Relaxed structures from a DFT study of an N dangling bond (backed by three Ga) near the interface of Si3N4 on the polar faces of GaN

They can include metastable forms and reference structures, such as a clean host or a free molecule. Learned potentials proposed many of the starting structures, and made any amorphous part.

A periodic cell (Ga75H20N146Si50, net moment 1 μB), relaxed in r2SCAN:
291
Lattice="11.4786 0 0 -0.4415 11.4701 0 -0.2932 -0.2245 23.9293" pbc="T T T"
N 10.178 1.238 0.445
N 0.037 6.627 0.543
N 9.186 4.401 0.688
N 1.692 0.434 0.84
N 6.999 1.979 0.772
N 3.838 2.716 0.841
N 0.765 3.569 0.838
N 6.132 4.98 0.763
N 2.173 8.855 0.826
N 10.559 9.63 0.768
N 4.29 11.095 0.786
N 3.06 5.778 0.859
N 8.314 7.341 0.916
N 5.26 8.077 0.868
N 7.453 10.415 0.973
Ga 8.743 2.499 1.247
Ga 10.139 7.84 1.34
Ga 9.253 10.972 1.274
Ga 6.546 0.263 1.359
Ga 0.414 1.683 1.361
Ga 5.693 3.17 1.402
Ga 10.953 4.875 1.42
Ga 4.756 6.263 1.407
Ga 1.788 7.03 1.362
Ga 0.854 10.183 1.383
Ga 3.374 0.907 1.462
Ga 2.586 4.09 1.464
Ga 7.846 5.556 1.459
Ga 7.008 8.633 1.467
Ga 3.923 9.335 1.486
N 6.544 0.19 3.346
N 0.363 1.743 3.336
N 8.801 2.505 3.26
N 10.971 4.832 3.339
N 1.696 7.09 3.348
N 10.112 7.847 3.301
N 9.23 10.937 3.272
N 3.478 0.95 3.407
N 5.658 3.258 3.361
N 2.574 4.004 3.406
N 7.877 5.548 3.377
N 4.819 6.316 3.376
N 7.006 8.617 3.402
N 3.913 9.362 3.403
N 0.822 10.124 3.356
Ga 7.017 1.987 3.935
Ga 1.687 0.45 3.988
Ga 10.096 1.237 3.979
Ga 3.906 2.736 4.025
Ga 0.807 3.511 3.997
Ga 9.213 4.268 3.978
Ga 6.105 5.028 4.014
Ga 3.029 5.809 3.98
Ga -0.049 6.603 4.012
Ga 8.35 7.342 3.991
Ga 5.242 8.085 4.033
Ga 2.127 8.861 4.017
Ga 10.537 9.645 3.963
Ga 7.461 10.423 3.97
Ga 4.357 11.156 4.032
N 10.096 1.223 5.944
N 7.01 1.983 5.912
N 9.217 4.275 5.929
N 3.025 5.807 5.944
N 8.343 7.348 5.937
N 10.532 9.648 5.925
N 7.458 10.413 5.931
N 1.691 0.457 5.959
N 3.905 2.744 5.975
N 0.812 3.512 5.952
N 6.117 5.032 5.955
N -0.064 6.584 5.959
N 5.234 8.097 5.972
N 2.134 8.876 5.965
N 4.351 11.16 5.98
Ga 6.566 0.206 6.586
Ga 3.453 0.964 6.613
Ga 0.382 1.732 6.619
Ga 8.764 2.491 6.576
Ga 5.679 3.242 6.584
Ga 2.581 4.025 6.598
Ga 10.982 4.79 6.588
Ga 7.886 5.557 6.554
Ga 4.789 6.302 6.592
Ga 1.715 7.087 6.591
Ga 10.102 7.879 6.591
Ga 7.008 8.628 6.565
Ga 3.902 9.372 6.599
Ga 0.812 10.151 6.615
Ga 9.216 10.911 6.597
N 6.551 0.195 8.55
N 8.76 2.498 8.53
N 5.671 3.238 8.537
N 10.994 4.792 8.541
N 7.882 5.569 8.493
N 4.791 6.291 8.54
N 1.719 7.09 8.533
N 10.11 7.906 8.543
N 6.999 8.629 8.51
N 3.896 9.358 8.542
N 3.45 0.967 8.57
N 0.391 1.729 8.593
N 2.58 4.021 8.557
N 0.818 10.149 8.587
N 9.216 10.91 8.56
Ga 9.206 4.302 9.124
Ga -0.053 6.604 9.137
Ga 8.336 7.357 9.118
Ga 5.237 8.085 9.136
Ga 10.087 1.228 9.19
Ga 6.995 1.978 9.184
Ga 3.901 2.751 9.212
Ga 0.835 3.516 9.24
Ga 6.131 5.019 9.153
Ga 3.016 5.802 9.198
Ga 2.138 8.861 9.219
Ga 7.446 10.398 9.183
Ga 4.323 11.142 9.171
Ga 1.71 0.444 9.278
Ga 10.547 9.681 9.279
N 9.198 4.343 11.049
N 8.345 7.38 11.034
N 10.064 1.244 11.132
N 6.142 4.987 11.106
N 3.007 5.804 11.145
N -0.06 6.638 11.058
N 5.248 8.049 11.074
N 4.28 11.095 11.109
N 6.994 1.961 11.154
N 3.897 2.759 11.169
N 0.829 3.53 11.238
N 2.148 8.834 11.178
N 7.431 10.395 11.153
N 1.719 0.429 11.261
N 10.555 9.744 11.315
Ga 6.478 0.156 11.718
Ga 8.775 2.566 11.697
Ga 10.961 4.87 11.652
Ga 7.872 5.626 11.716
Ga 4.799 6.254 11.708
Ga 10.091 7.9 11.735
Ga 6.999 8.589 11.705
Ga 0.352 1.713 11.85
Ga 5.669 3.219 11.774
Ga 1.676 7.053 11.818
Ga 3.934 9.284 11.75
Ga 3.491 0.965 11.861
Ga 2.605 4.054 11.924
Ga 9.127 11.001 11.866
Ga 0.93 10.106 12.008
H 3.759 1.115 13.441
H 0.209 1.52 13.387
N 6.105 -0.011 13.551
N 8.944 2.95 13.55
N 10.792 5.201 13.587
N 8.081 5.779 13.635
N 5.015 6.103 13.606
N 9.995 7.822 13.635
N 6.983 8.286 13.597
N 1.4 7.125 13.742
N 4.059 8.68 13.746
N 2.952 4.274 13.801
N 9.025 -0.011 13.935
N 5.58 3.131 13.866
H -0.016 4.536 14.004
N 1.564 9.813 13.962
H 6.552 3.38 14.086
Si 9.148 4.573 14.082
H 4.261 9.619 14.127
Si 8.398 7.423 14.158
Si 5.497 7.612 14.203
Si -0.22 6.837 14.27
Si 4.558 4.647 14.358
H 0.447 2.657 14.455
Si 2.383 8.334 14.485
H 9.325 10.963 14.483
Si 5.6 1.322 14.58
Si 6.961 11.164 14.626
Si 8.835 1.71 14.711
N 0.55 3.398 15.154
N 7.257 1.368 15.283
Si 2.175 3.903 15.269
Si 0.889 10.591 15.257
N 1.516 0.799 15.509
N 9.202 4.325 15.749
N 10.664 10.638 15.685
N 3.366 2.731 15.85
N 4.657 0.451 15.909
N 10.095 1.833 15.91
N 5.695 7.649 15.916
N 8.464 7.859 15.87
N 6.592 10.172 15.943
N -0.391 6.787 16.021
N 4.709 4.825 16.091
Si 10.612 3.457 16.175
N 2.803 8.038 16.174
Si -0.107 0.799 16.287
Si 3.018 1.169 16.28
H 9.039 5.113 16.362
N 1.951 5.251 16.403
Si 7.037 8.588 16.47
Si 9.803 7.581 16.909
Si 4.373 7.923 16.909
N 1.283 10.02 16.9
Si 5.273 10.86 16.933
Si 4.538 3.332 16.984
H 6.423 2.051 17.078
Si 3.447 5.386 17.207
Si 0.498 5.748 17.159
Si -0.369 10.192 17.307
N 4.244 9.573 17.538
N 11.069 4.205 17.617
Si 2.507 9.163 17.607
N 5.692 2.35 17.729
N 2.591 1.342 17.929
H 6.805 6.048 17.853
N -0.15 0.311 18.011
N 10.298 8.912 17.954
N 9.392 6.434 18.102
N 4.063 6.691 18.108
N 6.85 0.109 18.201
N 3.495 3.993 18.201
N 7.076 8.768 18.188
H 2.042 0.602 18.34
N 0.599 6.743 18.596
H 8.741 2.131 18.654
Si 7.922 5.988 18.808
Si 2.672 2.72 18.938
Si 7.361 10.355 18.936
N 9.639 2.2 19.127
Si 10.057 3.882 19.055
Si 5.906 1.266 19.167
N 8.351 4.42 19.34
N 2.103 8.844 19.341
Si 10.358 0.679 19.427
Si 10.562 6.509 19.387
N 8.977 10.669 19.524
Si 10.103 9.293 19.657
Si 4.275 6.268 19.831
Si 6.502 8.122 19.757
Si 1.604 7.261 19.946
N 4.976 -0.084 19.975
N 1.301 3.019 19.969
N 3.821 2.284 20.116
N 10.926 4.97 20.081
N 5.426 4.892 20.171
N 2.563 5.851 20.275
N 7.495 6.847 20.27
N 9.887 7.769 20.337
N 4.889 7.913 20.292
N 6.401 2.464 20.38
Si 7.115 4.028 20.443
N 6.651 9.739 20.386
N 2.136 0.313 20.509
Si 1.124 4.646 20.614
N -0.034 9.881 20.611
Si 1.71 10.056 20.589
Si 3.77 0.729 20.803
Si 4.895 3.358 20.76
Si 4.777 9.722 20.83
N 10.983 0.93 21.143
Si 1.125 1.591 21.058
H -0.392 10.698 21.124
Si 8.69 7.351 21.493
H 0.164 8.225 21.528
N 0.702 7.36 21.565
N 3.117 9.864 21.689
Si 7.216 10.066 22.051
N 8.354 0.261 22.207
N 7.364 4.297 22.179
N 0.776 4.822 22.324
N 4.512 3.63 22.416
N 9.551 6.012 22.369
N 8.18 8.705 22.376
N 5.493 10.123 22.45
N 4.065 0.931 22.479
Si 9.803 1.25 22.514
N 1.671 2.294 22.541
N 10.119 3.027 22.523
H 7.566 0.816 22.566
H 5.491 6.113 22.562
Si -0.159 6.229 22.653
Si 8.969 4.386 22.842
Si 5.785 4.717 22.944
Si 0.379 3.347 23.046
Si 4.015 10.816 22.971
Si 3.422 2.401 23.051
H 1.936 8.628 23.733
H 10.211 9.385 23.676
H 7.98 7.252 23.832
H 4.977 7.905 23.777

A periodic cell (Ga75H20N146Si50, charge +1), relaxed in r2SCAN:
291
Lattice="11.4786 0 0 -0.4415 11.4701 0 -0.2932 -0.2245 23.9293" pbc="T T T"
N 10.187 1.232 0.459
N 0.035 6.63 0.539
N 7.492 10.411 0.626
N 9.181 4.41 0.695
N 6.996 1.988 0.835
N 3.833 2.725 0.85
N 0.762 3.574 0.844
N 6.129 4.985 0.763
N 2.173 8.86 0.824
N 10.565 9.633 0.763
N 4.288 11.101 0.8
N 1.702 0.441 0.868
N 3.062 5.785 0.876
N 8.32 7.347 0.912
N 5.266 8.091 0.857
Ga 8.75 2.503 1.249
Ga 6.59 0.231 1.322
Ga 10.146 7.84 1.342
Ga 9.234 10.964 1.285
Ga 0.412 1.689 1.372
Ga 5.682 3.182 1.42
Ga 10.948 4.879 1.427
Ga 4.768 6.279 1.41
Ga 1.782 7.039 1.367
Ga 7.027 8.684 1.418
Ga 0.857 10.182 1.396
Ga 3.391 0.917 1.483
Ga 2.58 4.093 1.476
Ga 7.84 5.564 1.47
Ga 3.923 9.338 1.491
N 6.562 0.178 3.309
N 0.368 1.745 3.34
N 8.808 2.511 3.26
N 10.971 4.838 3.342
N 1.697 7.095 3.346
N 10.116 7.854 3.295
N 9.223 10.937 3.255
N 3.483 0.956 3.418
N 5.657 3.263 3.371
N 2.575 4.013 3.412
N 7.877 5.556 3.381
N 4.822 6.323 3.373
N 7.015 8.641 3.354
N 3.915 9.365 3.402
N 0.825 10.131 3.36
Ga 7.02 1.981 3.92
Ga 1.691 0.455 4
Ga 10.096 1.237 3.977
Ga 3.906 2.744 4.037
Ga 0.807 3.517 4.004
Ga 9.213 4.274 3.983
Ga 6.106 5.034 4.02
Ga 3.032 5.818 3.987
Ga -0.049 6.608 4.016
Ga 8.346 7.358 3.978
Ga 5.257 8.097 4.02
Ga 2.132 8.866 4.022
Ga 10.536 9.652 3.963
Ga 7.465 10.426 3.974
Ga 4.373 11.159 4.023
N 10.099 1.225 5.941
N 7.012 1.983 5.901
N 9.219 4.279 5.93
N 3.028 5.812 5.947
N 8.344 7.356 5.926
N 10.535 9.654 5.921
N 7.462 10.416 5.929
N 1.695 0.461 5.964
N 3.907 2.749 5.981
N 0.815 3.516 5.956
N 6.119 5.036 5.958
N -0.062 6.589 5.959
N 5.242 8.101 5.96
N 2.138 8.88 5.966
N 4.358 11.165 5.972
Ga 6.571 0.21 6.586
Ga 3.459 0.966 6.614
Ga 0.384 1.735 6.622
Ga 8.765 2.493 6.572
Ga 5.685 3.244 6.583
Ga 2.583 4.03 6.603
Ga 10.983 4.794 6.591
Ga 7.89 5.564 6.552
Ga 4.793 6.31 6.591
Ga 1.717 7.091 6.595
Ga 10.102 7.884 6.588
Ga 7.011 8.631 6.566
Ga 3.909 9.376 6.594
Ga 0.814 10.154 6.618
Ga 9.22 10.915 6.598
N 6.555 0.197 8.549
N 8.763 2.5 8.528
N 5.675 3.24 8.538
N 10.996 4.795 8.543
N 7.885 5.573 8.492
N 4.793 6.295 8.541
N 1.722 7.092 8.537
N 10.111 7.908 8.541
N 7.002 8.632 8.51
N 3.9 9.361 8.538
N 3.454 0.968 8.572
N 0.393 1.732 8.595
N 2.583 4.024 8.561
N 0.821 10.152 8.59
N 9.219 10.913 8.56
Ga 9.207 4.304 9.123
Ga 6.134 5.023 9.15
Ga -0.052 6.607 9.137
Ga 8.338 7.36 9.118
Ga 5.24 8.088 9.136
Ga 10.089 1.231 9.191
Ga 6.999 1.98 9.183
Ga 3.904 2.753 9.211
Ga 0.837 3.519 9.24
Ga 3.02 5.805 9.199
Ga 2.141 8.864 9.217
Ga 7.449 10.4 9.182
Ga 4.327 11.143 9.169
Ga 1.713 0.447 9.279
Ga 10.549 9.682 9.277
N 8.348 7.381 11.036
N 10.067 1.246 11.134
N 9.199 4.343 11.051
N 6.145 4.989 11.107
N -0.058 6.64 11.06
N 5.25 8.05 11.077
N 4.284 11.095 11.109
N 6.997 1.96 11.155
N 3.9 2.76 11.173
N 0.831 3.532 11.242
N 3.01 5.805 11.151
N 2.15 8.835 11.18
N 7.434 10.395 11.152
N 1.724 0.432 11.267
N 10.557 9.744 11.316
Ga 6.483 0.154 11.716
Ga 8.777 2.566 11.698
Ga 10.961 4.872 11.652
Ga 7.875 5.627 11.714
Ga 4.804 6.255 11.706
Ga 10.093 7.902 11.736
Ga 7.002 8.59 11.706
Ga 3.937 9.285 11.748
Ga 5.675 3.22 11.769
Ga 1.676 7.054 11.816
Ga 3.498 0.964 11.859
Ga 0.354 1.715 11.853
Ga 2.608 4.053 11.916
Ga 9.131 11.002 11.863
Ga 0.93 10.107 12.004
H 3.79 1.12 13.446
H 0.21 1.529 13.392
N 6.11 -0.023 13.55
N 8.939 2.948 13.555
N 10.789 5.2 13.59
N 8.079 5.78 13.638
N 5.014 6.101 13.611
N 9.995 7.82 13.639
N 6.983 8.287 13.601
N 1.404 7.116 13.748
N 2.959 4.271 13.813
N 4.058 8.676 13.752
N 9.026 -0.013 13.939
N 5.582 3.128 13.871
H -0.02 4.533 14.003
N 1.559 9.804 13.967
H 6.557 3.37 14.089
Si 9.145 4.571 14.084
H 4.262 9.617 14.127
Si 8.398 7.424 14.162
Si 5.498 7.614 14.207
Si -0.222 6.833 14.274
Si 4.576 4.642 14.365
H 0.447 2.659 14.461
Si 2.385 8.332 14.484
H 9.326 10.96 14.485
Si 5.598 1.311 14.569
Si 6.962 11.156 14.628
Si 8.831 1.705 14.712
N 0.547 3.4 15.162
N 7.252 1.36 15.287
Si 2.165 3.91 15.283
Si 0.883 10.583 15.262
N 1.511 0.793 15.51
N 10.66 10.631 15.696
N 9.2 4.327 15.754
N 4.653 0.45 15.91
N 10.091 1.831 15.917
N 3.353 2.737 15.857
N 5.698 7.644 15.922
N 8.467 7.86 15.874
N 6.589 10.168 15.95
N -0.392 6.788 16.03
N 4.714 4.821 16.097
Si 10.606 3.455 16.18
N 2.807 8.034 16.18
Si -0.114 0.793 16.293
Si 3.014 1.163 16.275
H 9.039 5.12 16.36
N 1.95 5.254 16.418
Si 7.039 8.585 16.478
Si 9.801 7.586 16.917
Si 4.378 7.913 16.917
N 1.282 10.016 16.906
Si 5.274 10.857 16.936
Si 4.545 3.329 16.986
H 6.428 2.042 17.083
Si 3.451 5.383 17.214
Si 0.487 5.747 17.169
Si -0.369 10.19 17.318
N 4.243 9.565 17.54
N 11.064 4.204 17.625
Si 2.503 9.157 17.616
N 5.69 2.337 17.73
H 6.801 6.03 17.834
N 2.587 1.34 17.925
N -0.147 0.31 18.019
N 10.3 8.908 17.971
N 9.389 6.44 18.115
N 4.064 6.683 18.116
N 6.832 0.089 18.222
N 3.5 3.986 18.202
N 7.087 8.749 18.198
H 2.008 0.613 18.319
H 8.767 2.122 18.595
N 0.588 6.737 18.613
Si 7.913 5.976 18.795
Si 2.681 2.711 18.941
Si 7.347 10.336 18.983
N 9.63 2.195 19.13
Si 10.047 3.878 19.059
Si 5.883 1.261 19.176
N 8.347 4.412 19.334
N 2.094 8.841 19.344
Si 10.356 0.679 19.437
Si 10.549 6.518 19.405
N 8.965 10.677 19.526
Si 10.083 9.308 19.669
Si 4.271 6.247 19.839
Si 6.488 8.108 19.771
Si 1.604 7.261 19.95
N 4.984 -0.089 20.003
N 1.324 3.028 19.981
N 3.854 2.257 20.092
N 10.919 4.969 20.09
N 5.425 4.865 20.168
N 2.555 5.844 20.277
N 7.478 6.816 20.265
N 4.879 7.872 20.319
N 6.422 2.447 20.389
Si 7.115 4.027 20.443
N 9.86 7.784 20.36
N 6.599 9.703 20.394
N 2.127 0.317 20.503
Si 1.132 4.649 20.62
N -0.045 9.885 20.623
Si 1.702 10.059 20.591
Si 3.761 0.712 20.815
Si 4.903 3.337 20.772
Si 4.832 9.727 20.865
N 10.977 0.953 21.146
Si 1.117 1.595 21.061
H -0.401 10.705 21.134
H 7.773 0.68 21.536
Si 8.647 7.33 21.48
H 0.159 8.233 21.521
N 0.684 7.359 21.553
N 3.1 9.872 21.691
N 7.358 4.297 22.18
N 8.372 0.27 22.254
N 0.772 4.827 22.328
N 8.02 8.667 22.331
N 4.506 3.623 22.418
N 9.537 6.02 22.367
N 4.037 0.935 22.491
N 10.115 3.037 22.536
N 5.442 10.13 22.485
Si 9.787 1.262 22.554
N 1.661 2.295 22.55
H 5.478 6.109 22.555
Si -0.166 6.233 22.655
Si 7.178 10.133 22.723
Si 8.959 4.383 22.853
Si 5.779 4.716 22.946
Si 3.959 10.818 22.987
Si 3.409 2.406 23.062
Si 0.371 3.353 23.053
H 1.935 8.635 23.731
H 10.273 9.408 23.671
H 7.981 7.197 23.825
H 4.955 7.909 23.766

A periodic cell (Ga75H20N146Si50, net moment 1 μB), relaxed in r2SCAN:
291
Lattice="11.4786 0 0 -0.4415 11.4701 0 -0.2932 -0.2245 23.9293" pbc="T T T"
N 10.162 1.258 0.486
N 0.029 6.633 0.537
N 7.481 10.411 0.62
N 9.175 4.415 0.7
N 1.682 0.447 0.849
N 6.994 1.986 0.809
N 3.827 2.728 0.85
N 0.762 3.58 0.845
N 6.126 4.986 0.766
N 2.159 8.866 0.83
N 10.551 9.641 0.758
N 4.27 11.107 0.809
N 3.057 5.79 0.861
N 8.311 7.354 0.911
N 5.254 8.093 0.863
Ga 6.573 0.243 1.319
Ga 8.732 2.512 1.26
Ga 10.143 7.844 1.335
Ga 9.222 10.977 1.275
Ga 0.407 1.696 1.379
Ga 5.683 3.173 1.412
Ga 10.946 4.88 1.425
Ga 4.755 6.276 1.408
Ga 1.782 7.039 1.362
Ga 7.011 8.688 1.418
Ga 0.848 10.197 1.398
Ga 3.366 0.922 1.478
Ga 2.581 4.103 1.471
Ga 7.833 5.565 1.473
Ga 3.911 9.343 1.493
N 6.551 0.181 3.311
N 0.358 1.752 3.348
N 8.797 2.518 3.272
N 10.964 4.843 3.343
N 1.689 7.1 3.348
N 10.107 7.859 3.291
N 9.213 10.942 3.253
N 3.473 0.961 3.419
N 5.65 3.266 3.37
N 2.568 4.017 3.413
N 7.87 5.561 3.385
N 4.817 6.327 3.376
N 7.008 8.645 3.354
N 3.906 9.368 3.407
N 0.815 10.134 3.364
Ga 7.01 1.985 3.92
Ga 1.683 0.46 3.999
Ga 10.087 1.242 3.978
Ga 3.899 2.748 4.034
Ga 0.802 3.523 4.005
Ga 9.207 4.278 3.986
Ga 6.098 5.035 4.019
Ga 3.026 5.822 3.982
Ga -0.055 6.613 4.013
Ga 8.339 7.362 3.977
Ga 5.248 8.1 4.02
Ga 2.122 8.869 4.022
Ga 10.526 9.658 3.961
Ga 7.455 10.432 3.973
Ga 4.362 11.165 4.022
N 10.091 1.228 5.944
N 7.004 1.987 5.904
N 9.212 4.284 5.935
N 3.021 5.817 5.947
N 8.337 7.361 5.926
N 10.526 9.658 5.922
N 7.454 10.42 5.929
N 1.687 0.465 5.966
N 3.9 2.753 5.982
N 0.808 3.521 5.958
N 6.113 5.04 5.959
N -0.069 6.594 5.959
N 5.236 8.106 5.962
N 2.13 8.884 5.968
N 4.351 11.169 5.974
Ga 6.562 0.214 6.587
Ga 3.452 0.971 6.614
Ga 0.376 1.74 6.622
Ga 8.757 2.497 6.573
Ga 5.677 3.247 6.584
Ga 2.577 4.035 6.603
Ga 10.977 4.799 6.593
Ga 7.882 5.569 6.553
Ga 4.786 6.314 6.591
Ga 1.71 7.095 6.594
Ga 10.095 7.888 6.589
Ga 7.004 8.636 6.567
Ga 3.902 9.381 6.595
Ga 0.806 10.158 6.618
Ga 9.212 10.918 6.6
N 8.756 2.504 8.53
N 5.669 3.244 8.539
N 10.991 4.8 8.544
N 7.879 5.578 8.493
N 4.788 6.3 8.54
N 1.715 7.096 8.536
N 10.105 7.913 8.542
N 6.996 8.636 8.511
N 3.894 9.365 8.539
N 6.549 0.201 8.55
N 3.448 0.972 8.572
N 0.387 1.736 8.596
N 2.577 4.028 8.561
N 0.814 10.155 8.589
N 9.212 10.916 8.562
Ga 9.201 4.309 9.125
Ga -0.057 6.611 9.139
Ga 8.332 7.364 9.121
Ga 5.234 8.092 9.139
Ga 10.083 1.236 9.192
Ga 6.992 1.984 9.186
Ga 3.898 2.757 9.215
Ga 0.832 3.523 9.243
Ga 6.128 5.026 9.154
Ga 3.014 5.81 9.201
Ga 2.136 8.868 9.22
Ga 7.442 10.405 9.187
Ga 4.321 11.147 9.174
Ga 1.707 0.45 9.279
Ga 10.543 9.687 9.281
N 8.343 7.385 11.037
N 10.061 1.249 11.134
N 9.195 4.348 11.052
N 6.14 4.992 11.108
N 3.006 5.81 11.149
N -0.063 6.644 11.061
N 5.246 8.054 11.077
N 4.279 11.099 11.112
N 6.992 1.965 11.156
N 3.895 2.763 11.171
N 0.827 3.536 11.242
N 2.146 8.839 11.179
N 7.428 10.4 11.156
N 1.716 0.434 11.262
N 10.552 9.748 11.317
Ga 6.476 0.161 11.725
Ga 8.772 2.571 11.699
Ga 10.958 4.876 11.655
Ga 7.869 5.631 11.721
Ga 4.798 6.259 11.713
Ga 10.088 7.905 11.74
Ga 6.997 8.594 11.71
Ga 5.667 3.223 11.777
Ga 1.673 7.058 11.821
Ga 3.932 9.288 11.755
Ga 3.488 0.969 11.865
Ga 0.35 1.718 11.852
Ga 2.604 4.059 11.93
Ga 9.125 11.006 11.869
Ga 0.929 10.111 12.01
H 3.748 1.114 13.444
H 0.207 1.526 13.389
N 6.107 -0.007 13.559
N 8.941 2.953 13.554
N 10.791 5.205 13.591
N 8.081 5.784 13.64
N 5.016 6.107 13.611
N 9.993 7.828 13.64
N 6.982 8.291 13.602
N 1.399 7.127 13.746
N 2.954 4.278 13.807
N 4.058 8.682 13.751
N 9.024 -0.01 13.94
N 5.581 3.132 13.87
H -0.015 4.541 14.006
N 1.565 9.813 13.963
H 6.554 3.38 14.088
Si 9.147 4.576 14.085
H 4.259 9.621 14.133
Si 8.396 7.429 14.164
Si 5.497 7.616 14.211
Si -0.222 6.843 14.274
Si 4.561 4.649 14.363
H 0.451 2.662 14.457
Si 2.383 8.335 14.49
H 9.326 10.965 14.485
Si 5.605 1.324 14.591
Si 6.961 11.163 14.637
Si 8.835 1.711 14.714
N 0.554 3.401 15.158
N 7.26 1.368 15.294
Si 2.178 3.905 15.276
Si 0.89 10.59 15.259
N 1.52 0.798 15.509
N 10.665 10.637 15.687
N 9.204 4.328 15.752
N 4.66 0.451 15.918
N 10.099 1.836 15.91
N 3.37 2.733 15.854
N 5.694 7.653 15.924
N 8.463 7.866 15.876
N -0.392 6.796 16.027
N 6.592 10.174 15.957
N 4.714 4.824 16.096
Si 10.615 3.46 16.177
N 2.803 8.038 16.179
Si -0.103 0.8 16.283
Si 3.021 1.169 16.283
H 9.048 5.121 16.359
N 1.953 5.252 16.414
Si 7.035 8.591 16.486
Si 9.8 7.59 16.915
Si 4.372 7.923 16.917
N 1.281 10.017 16.901
Si 4.547 3.329 16.99
Si 5.274 10.858 16.951
H 6.43 2.042 17.092
Si 3.453 5.384 17.214
Si 0.496 5.754 17.165
Si -0.369 10.193 17.309
N 4.241 9.572 17.547
N 11.068 4.214 17.618
Si 2.506 9.164 17.614
N 5.696 2.341 17.739
H 6.804 6.025 17.807
N 2.591 1.344 17.929
N -0.143 0.313 18.006
N 10.289 8.922 17.968
N 9.387 6.443 18.108
N 4.063 6.69 18.116
N 6.844 0.091 18.234
N 3.506 3.991 18.206
N 7.075 8.752 18.207
H 2.053 0.602 18.348
H 8.762 2.129 18.597
N 0.586 6.751 18.604
Si 7.909 5.969 18.774
Si 2.685 2.719 18.942
Si 7.336 10.329 18.995
N 9.639 2.205 19.107
Si 10.05 3.888 19.051
Si 5.903 1.26 19.19
N 8.343 4.411 19.326
N 2.089 8.85 19.343
Si 10.376 0.7 19.416
Si 10.55 6.52 19.396
N 8.968 10.694 19.535
Si 10.088 9.308 19.67
Si 4.269 6.262 19.843
Si 6.482 8.108 19.782
Si 1.599 7.268 19.945
N 4.991 -0.092 20.009
N 1.317 3.036 19.968
N 3.836 2.266 20.113
N 10.914 4.975 20.086
N 5.418 4.879 20.177
N 7.466 6.798 20.245
N 2.549 5.853 20.275
N 4.873 7.887 20.324
N 6.409 2.462 20.39
Si 7.11 4.029 20.441
N 9.848 7.784 20.354
N 6.654 9.686 20.45
N 2.129 0.319 20.5
Si 1.123 4.654 20.612
N -0.05 9.889 20.627
Si 1.701 10.062 20.594
Si 3.766 0.714 20.816
Si 4.9 3.343 20.77
Si 4.833 9.727 20.877
N 10.988 0.969 21.126
Si 1.126 1.607 21.051
H -0.399 10.726 21.119
H 8.702 -0.136 21.214
Si 8.644 7.267 21.451
H 0.154 8.237 21.525
N 0.682 7.364 21.556
N 3.089 9.87 21.698
N 8.587 0.064 22.21
N 7.359 4.306 22.18
N 0.766 4.83 22.323
N 7.947 8.591 22.333
N 4.506 3.625 22.422
N 9.533 6.012 22.372
N 4.028 0.933 22.495
N 1.662 2.306 22.543
N 10.118 3.027 22.549
N 5.419 10.119 22.505
Si 9.816 1.237 22.575
H 5.479 6.112 22.564
Si -0.165 6.235 22.65
Si 7.146 10.122 22.725
Si 8.956 4.368 22.857
Si 5.777 4.717 22.945
Si 3.941 10.816 22.993
Si 3.408 2.408 23.059
Si 0.373 3.356 23.051
H 1.924 8.644 23.737
H 10.281 9.434 23.666
H 7.959 7.152 23.823
H 4.941 7.915 23.771
